Relaxed structures: Fm-3m ScS(100) on Fm-3m HfC(100)

4 cells of ScS(100) on 5 of HfC(100), with [01-1] along [01-3]; the film is strained by −0.5% and −0.5% in the plane and +0.4% along its normal. The learned potential PET-MAD placed the film on the substrate, for up to three pairs of terminations. DFT then relaxed up to 6 Å on each side of the interface, with the rest of the substrate held and the rest of the film rigid, and the same atoms of each slab alone.

The interface (25 C, 25 Hf, 20 S and 20 Sc atoms), relaxed in r2SCAN+rVV10:
90
Lattice="3.2753 6.5507 0 -6.5507 3.2753 0 0 0 35.84" pbc="T T F"
C -1.639 1.635 6.622
C -4.915 4.91 6.622
C -1.639 4.91 6.622
C 1.636 4.91 6.622
C -1.639 8.185 6.622
Hf -0.001 0 6.702
Hf -3.276 3.275 6.702
Hf -0.001 3.275 6.702
Hf -3.276 6.551 6.702
Hf -0.001 6.551 6.702
C -3.277 3.273 8.906
C -0.002 3.273 8.906
C -3.277 6.548 8.906
C -0.002 6.548 8.906
C 3.273 6.548 8.906
Hf -1.637 1.639 8.961
Hf -4.913 4.914 8.961
Hf -1.637 4.914 8.961
Hf 1.638 4.914 8.961
Hf -1.637 8.189 8.961
Hf 0 0 11.238
C -1.638 1.638 11.238
Hf -3.275 3.275 11.238
Hf 0 3.275 11.238
C -4.913 4.913 11.238
C -1.638 4.913 11.238
C 1.638 4.913 11.238
Hf -3.275 6.551 11.238
Hf 0 6.551 11.238
C -1.638 8.188 11.238
Hf -1.623 1.625 13.519
Hf -4.924 4.927 13.522
Hf -1.628 4.926 13.519
Hf 1.641 4.912 13.518
Hf -1.654 8.175 13.523
C -3.277 3.275 13.556
C 0.013 3.289 13.585
C 0.012 6.54 13.585
C 3.267 6.537 13.588
C -3.29 6.562 13.589
Hf -3.274 3.267 15.683
C -1.608 1.676 15.85
Hf -6.507 3.28 15.806
Hf -0.043 3.286 15.796
Hf -3.279 6.504 15.815
Hf 0.004 6.59 15.789
C -4.939 4.88 15.872
C -1.677 4.93 15.853
C -1.602 8.151 15.874
C 1.639 4.928 16.104
Sc 1.661 5.001 18.315
Sc 0.045 1.742 18.774
S -0.751 4.178 18.772
S -4.012 5.876 18.756
Sc -1.59 6.697 18.763
S 0.838 7.456 18.777
S -2.448 9.155 18.76
Sc -3.224 3.405 18.922
S 0.046 1.752 21.344
S 1.682 5.025 21.294
S -1.593 6.664 21.34
S -3.232 3.389 21.386
Sc -0.792 4.188 21.362
Sc -4.031 5.827 21.36
Sc 0.845 7.502 21.362
Sc -2.394 9.14 21.359
Sc 0.044 1.75 23.942
Sc -3.231 3.388 23.942
S -0.774 4.207 23.942
Sc 1.682 5.026 23.942
S -4.05 5.845 23.942
Sc -1.593 6.663 23.942
S 0.863 7.482 23.942
S -2.412 9.12 23.942
S 0.042 1.745 26.487
S -3.233 3.383 26.487
S 1.68 5.021 26.487
S -1.596 6.658 26.487
Sc -0.776 4.202 26.573
Sc -4.051 5.84 26.573
Sc 0.862 7.477 26.573
Sc -2.413 9.115 26.573
Sc 0.04 1.746 28.951
Sc -3.235 3.383 28.951
Sc 1.678 5.021 28.951
Sc -1.597 6.659 28.951
S -0.778 4.202 29.263
S -4.054 5.84 29.263
S 0.859 7.477 29.263
S -2.416 9.115 29.263

The strained slab of Fm-3m ScS(100) alone (20 S and 20 Sc atoms), relaxed in r2SCAN+rVV10:
40
Lattice="3.2753 6.5507 0 -6.5507 3.2753 0 0 0 24" pbc="T T F"
S -0.769 4.213 6.666
S -4.045 5.851 6.665
S 0.868 7.488 6.665
S -2.407 9.126 6.665
Sc 0.049 1.756 7.023
Sc -3.226 3.394 7.022
Sc 1.687 5.032 7.023
Sc -1.588 6.67 7.023
Sc -0.768 4.214 9.362
Sc -4.044 5.852 9.362
Sc 0.87 7.489 9.362
Sc -2.406 9.127 9.361
S 0.051 1.757 9.462
S -3.225 3.395 9.462
S 1.688 5.033 9.462
S -1.587 6.67 9.462
Sc 0.051 1.76 12.005
Sc -3.224 3.398 12.005
S -0.768 4.217 12.005
Sc 1.689 5.036 12.005
S -4.043 5.855 12.005
Sc -1.587 6.673 12.005
S 0.87 7.492 12.005
S -2.405 9.13 12.005
S 0.049 1.755 14.549
S -3.227 3.393 14.549
S 1.687 5.031 14.549
S -1.589 6.668 14.549
Sc -0.769 4.212 14.635
Sc -4.044 5.85 14.635
Sc 0.869 7.487 14.635
Sc -2.406 9.125 14.635
Sc 0.047 1.756 17.013
Sc -3.228 3.393 17.013
Sc 1.685 5.031 17.013
Sc -1.59 6.669 17.013
S -0.771 4.212 17.326
S -4.047 5.85 17.326
S 0.866 7.487 17.326
S -2.409 9.125 17.326
